Relaxed structures: Cs2CoS2F

One point defect at a time was put into Cs2CoS2F: Co-on-S antisite; Co interstitial. The perfect cell has 24 atoms. Its lattice was held, and the atoms relaxed.

A neutral Co-on-S antisite in Cs2CoS2F (P-3m1), 24-atom cell, spin-polarized, relaxed in r2SCAN (doubtful):
{"group": "P3m1", "cell": {"a": 7.348, "c": 11.344}, "sites": [["Co", "1a", 0, 0, 0.0141], ["Co", "1b", "1/3", "2/3", 0.9821], ["Co", "3d", 0.3693, 0.1846, 0.9977], ["Cs", "1a", 0, 0, 0.3247], ["Cs", "1c", "2/3", "1/3", 0.6581], ["Cs", "3d", 0.0077, 0.5038, 0.3251], ["Cs", "3d", 0.1638, 0.3276, 0.675], ["F", "1b", "1/3", "2/3", 0.5111], ["F", "3d", 0.3283, 0.1641, 0.4936], ["S", "1c", "2/3", "1/3", 0.119], ["S", "3d", 0.1641, 0.3282, 0.081], ["S", "3d", 0.5034, 0.0068, 0.8912]]}

A neutral Co-on-S antisite in Cs2CoS2F (P-3m1), 24-atom cell, spin-polarized, relaxed in PBEsol (doubtful):
{"group": "P3m1", "cell": {"a": 7.285, "c": 11.022}, "sites": [["Co", "1a", 0, 0, 0.013], ["Co", "1b", "1/3", "2/3", 0.9741], ["Co", "3d", 0.3949, 0.1975, 0.001], ["Cs", "1a", 0, 0, 0.3192], ["Cs", "1c", "2/3", "1/3", 0.6633], ["Cs", "3d", 0.0114, 0.5057, 0.3237], ["Cs", "3d", 0.1632, 0.3265, 0.681], ["F", "1b", "1/3", "2/3", 0.5136], ["F", "3d", 0.33, 0.165, 0.4928], ["S", "1c", "2/3", "1/3", 0.1196], ["S", "3d", 0.1603, 0.3205, 0.0713], ["S", "3d", 0.5048, 0.0097, 0.8958]]}

A neutral Co interstitial in Cs2CoS2F (P-3m1), 24-atom cell, spin-polarized, relaxed in r2SCAN (doubtful):
25
Lattice="7.348 0 0 -3.674 6.3636 0 0 0 11.3438" pbc="T T T"
Co 0.318 0.098 0.038
Co 1.985 5.299 0.829
S 1.998 1.07 1.028
S 5.944 1.073 1.22
S 0.124 4.231 1.228
S 3.982 4.485 1.218
Cs 3.848 2.135 3.521
Cs 0.201 2.12 3.834
Cs -1.663 5.348 3.834
Cs 1.998 5.309 4.075
F 5.506 3.094 5.591
F 3.742 0.061 5.705
F 1.996 3.083 5.706
F -3.538 6.358 5.796
Cs -0.058 4.124 7.492
Cs 1.881 1.003 7.724
Cs 5.5 0.988 7.678
Cs 3.678 4.144 7.68
S 1.58 5.07 10.047
S -0.059 2.008 10.165
S -1.887 5.184 10.165
S 3.641 2.019 10.289
Co 1.71 2.975 11.185
Co -0.167 6.231 11.188
Co 5.504 3.096 11.267

A neutral Co interstitial in Cs2CoS2F (P-3m1), 24-atom cell, spin-polarized, relaxed in PBEsol (doubtful):
25
Lattice="7.2848 0 0 -3.6424 6.3088 0 0 0 11.0217" pbc="T T T"
Co 0.37 0.13 0.1
Co 1.973 5.261 0.712
S 2.049 1.098 1.019
S 0.127 4.194 1.088
S 5.904 1.039 1.155
S 3.925 4.468 1.155
Cs 3.858 2.144 3.416
Cs 0.245 2.126 3.656
Cs -1.604 5.33 3.656
Cs 2.016 5.286 3.957
F 5.466 3.07 5.414
F 0.178 0.017 5.637
F 3.709 0.067 5.556
F 1.984 3.054 5.557
Cs -0.09 4.071 7.239
Cs 5.443 0.968 7.506
Cs 3.633 4.103 7.506
Cs 1.864 0.993 7.591
S 1.456 4.962 9.74
S -0.088 2 9.915
S -1.881 5.108 9.915
S 3.616 2.003 10.082
Co 1.63 2.967 10.863
Co -0.184 6.111 10.863
Co 5.396 3.032 10.989
